Relaxed structures: Pnma SnS(100) on Pnnm InS(100)

5 cells of SnS(100) on 2 of InS(100), with [010] along [001]; the film is strained by −0.2% and −3.3% in the plane and +1.5% along its normal. The learned potential PET-MAD placed the film on the substrate, for up to three pairs of terminations. DFT then relaxed up to 6 Å on each side of the interface, with the rest of the substrate held and the rest of the film rigid, and the same atoms of each slab alone.

The interface (40 In, 80 S and 40 Sn atoms), relaxed in r2SCAN+rVV10:
160
Lattice="3.9544 0 0 0 21.3998 0 0 0 61.44" pbc="T T F"
S 0.004 6.599 6.771
S 0.004 17.299 6.771
In 1.982 6.918 8.104
In 1.982 17.618 8.104
S 1.981 9.19 9.256
S 1.981 19.89 9.256
In 1.972 4.712 9.969
In 1.972 15.412 9.969
In 0.004 9.355 10.812
In 0.004 20.055 10.812
S 3.949 3.404 10.974
S 3.949 14.104 10.974
S 0.005 6.921 11.631
S 0.005 17.621 11.631
In 3.954 1.146 12.11
In 3.954 11.845 12.11
In 1.982 6.64 13.243
In 1.982 17.34 13.243
S 1.977 1.636 13.672
S 1.977 12.336 13.672
S 1.977 9.064 13.841
S 1.977 19.764 13.841
In 1.977 4.075 14.317
In 1.977 14.775 14.317
In 0 9.425 15.44
In 0 20.125 15.44
S 0 3.714 15.916
S 0 14.414 15.916
S 0 6.986 16.085
S 0 17.686 16.085
In 0 1.275 16.561
In 0 11.975 16.561
In 1.977 6.625 17.684
In 1.977 17.325 17.684
S 1.977 1.636 18.16
S 1.977 12.336 18.16
S 1.977 9.064 18.329
S 1.977 19.764 18.329
In 1.977 4.075 18.804
In 1.977 14.775 18.804
In 0 9.425 19.928
In 0 20.125 19.928
S 0 3.714 20.404
S 0 14.414 20.404
S 0 6.986 20.573
S 0 17.686 20.573
In 0 1.275 21.048
In 0 11.975 21.048
In 1.977 6.625 22.172
In 1.977 17.325 22.172
S 1.977 1.636 22.647
S 1.977 12.336 22.647
S 1.977 9.064 22.817
S 1.977 19.764 22.817
In 1.977 4.075 23.292
In 1.977 14.775 23.292
In 0 9.425 24.416
In 0 20.125 24.416
S 0 3.713 24.878
S 0 14.433 24.882
S 3.949 7.015 25.114
S 3.953 17.751 25.25
In 0.001 1.29 25.518
In 0.001 12.004 25.512
In 1.971 6.46 26.643
In 1.975 17.215 26.79
S 1.978 1.554 27.127
S 1.978 12.278 27.116
In 1.977 3.99 27.918
S 1.952 8.568 28.018
In 1.976 14.678 28.014
S 1.972 19.318 28.21
In 3.926 9.973 28.751
In 3.949 20.751 28.921
S 0 3.919 29.458
S 3.953 14.486 29.57
In 3.954 1.659 30.609
In 3.951 12.148 30.557
S 1.973 11.753 31.897
S 1.976 1.576 31.989
Sn 1.918 4.046 34.651
Sn 1.917 8.426 34.654
Sn 1.917 12.766 34.815
Sn 1.914 16.975 34.782
Sn 1.913 21.239 34.86
S 3.893 6.67 35.027
S 3.894 2.309 35.115
S 3.893 10.986 35.07
S 3.891 15.219 35.17
S 3.89 19.445 35.155
S 1.916 4.513 37.224
S 1.916 8.798 37.225
S 1.916 0.237 37.438
S 1.914 17.339 37.35
S 1.915 13.062 37.452
Sn 3.893 6.26 37.594
Sn 3.893 10.541 37.626
Sn 3.893 2.001 37.71
Sn 3.891 19.077 37.722
Sn 3.893 14.804 37.752
Sn 1.919 2.911 40.394
Sn 1.919 7.191 40.394
Sn 1.919 11.47 40.394
Sn 1.919 15.75 40.394
Sn 1.919 20.03 40.394
S 3.893 0.35 40.751
S 3.893 4.63 40.751
S 3.893 8.91 40.751
S 3.893 13.19 40.751
S 3.893 17.47 40.751
S 1.914 2.489 42.995
S 1.914 6.769 42.995
S 1.914 11.049 42.995
S 1.914 15.329 42.995
S 1.914 19.609 42.995
Sn 3.892 0.768 43.353
Sn 3.892 5.048 43.353
Sn 3.892 9.328 43.353
Sn 3.892 13.608 43.353
Sn 3.892 17.888 43.353
Sn 1.911 4.079 46.057
Sn 1.911 8.359 46.057
Sn 1.911 12.639 46.057
Sn 1.911 16.919 46.057
Sn 1.911 21.199 46.057
S 3.893 2.362 46.422
S 3.893 6.642 46.422
S 3.893 10.922 46.422
S 3.893 15.202 46.422
S 3.893 19.482 46.422
S 1.915 0.221 48.656
S 1.915 4.501 48.656
S 1.915 8.781 48.656
S 1.915 13.061 48.656
S 1.915 17.341 48.656
Sn 3.891 1.94 49.021
Sn 3.891 6.22 49.021
Sn 3.891 10.5 49.021
Sn 3.891 14.78 49.021
Sn 3.891 19.06 49.021
Sn 1.912 2.819 51.773
Sn 1.912 7.099 51.773
Sn 1.912 11.379 51.773
Sn 1.912 15.659 51.773
Sn 1.912 19.939 51.773
S 3.889 0.281 52.123
S 3.889 4.561 52.123
S 3.889 8.841 52.123
S 3.889 13.121 52.123
S 3.889 17.401 52.123
S 1.914 2.411 54.332
S 1.914 6.691 54.332
S 1.914 10.971 54.332
S 1.914 15.251 54.332
S 1.914 19.531 54.332
Sn 3.891 0.65 54.696
Sn 3.891 4.93 54.696
Sn 3.891 9.21 54.696
Sn 3.891 13.49 54.696
Sn 3.891 17.77 54.696

The strained slab of Pnma SnS(100) alone (40 S and 40 Sn atoms), relaxed in r2SCAN+rVV10:
80
Lattice="3.9544 0 0 0 21.3998 0 0 0 33.6" pbc="T T F"
Sn 1.917 4.185 6.818
Sn 1.918 8.465 6.819
Sn 1.917 12.745 6.82
Sn 1.917 17.026 6.819
Sn 1.917 21.306 6.818
S 3.895 2.433 7.199
S 3.895 6.713 7.198
S 3.894 10.993 7.199
S 3.894 15.274 7.199
S 3.895 19.554 7.198
S 1.918 0.284 9.383
S 1.919 4.565 9.383
S 1.919 8.845 9.384
S 1.918 13.124 9.385
S 1.918 17.404 9.384
Sn 3.896 2.031 9.765
Sn 3.896 6.312 9.765
Sn 3.896 10.591 9.766
Sn 3.896 14.871 9.766
Sn 3.896 19.15 9.765
Sn 1.924 2.919 12.49
Sn 1.924 7.199 12.49
Sn 1.924 11.479 12.49
Sn 1.924 15.759 12.49
Sn 1.924 20.039 12.49
S 3.898 0.359 12.847
S 3.898 4.638 12.847
S 3.898 8.918 12.847
S 3.898 13.198 12.847
S 3.898 17.478 12.847
S 1.92 2.498 15.092
S 1.92 6.778 15.092
S 1.92 11.058 15.092
S 1.92 15.338 15.092
S 1.92 19.618 15.092
Sn 3.897 0.777 15.449
Sn 3.897 5.057 15.449
Sn 3.897 9.337 15.449
Sn 3.897 13.617 15.449
Sn 3.897 17.897 15.449
Sn 1.916 4.088 18.153
Sn 1.916 8.368 18.153
Sn 1.916 12.648 18.153
Sn 1.916 16.928 18.153
Sn 1.916 21.208 18.153
S 3.898 2.37 18.518
S 3.898 6.65 18.518
S 3.898 10.93 18.518
S 3.898 15.21 18.518
S 3.898 19.49 18.518
S 1.92 0.23 20.752
S 1.92 4.51 20.752
S 1.92 8.79 20.752
S 1.92 13.07 20.752
S 1.92 17.35 20.752
Sn 3.896 1.949 21.118
Sn 3.896 6.229 21.118
Sn 3.896 10.508 21.118
Sn 3.896 14.788 21.118
Sn 3.896 19.068 21.118
Sn 1.917 2.828 23.869
Sn 1.917 7.108 23.869
Sn 1.917 11.387 23.869
Sn 1.917 15.668 23.869
Sn 1.917 19.947 23.869
S 3.894 0.289 24.219
S 3.894 4.569 24.219
S 3.894 8.849 24.219
S 3.894 13.129 24.219
S 3.894 17.409 24.219
S 1.919 2.42 26.429
S 1.919 6.699 26.429
S 1.919 10.979 26.429
S 1.919 15.259 26.429
S 1.919 19.539 26.429
Sn 3.897 0.659 26.793
Sn 3.897 4.939 26.793
Sn 3.897 9.219 26.793
Sn 3.897 13.499 26.793
Sn 3.897 17.779 26.793
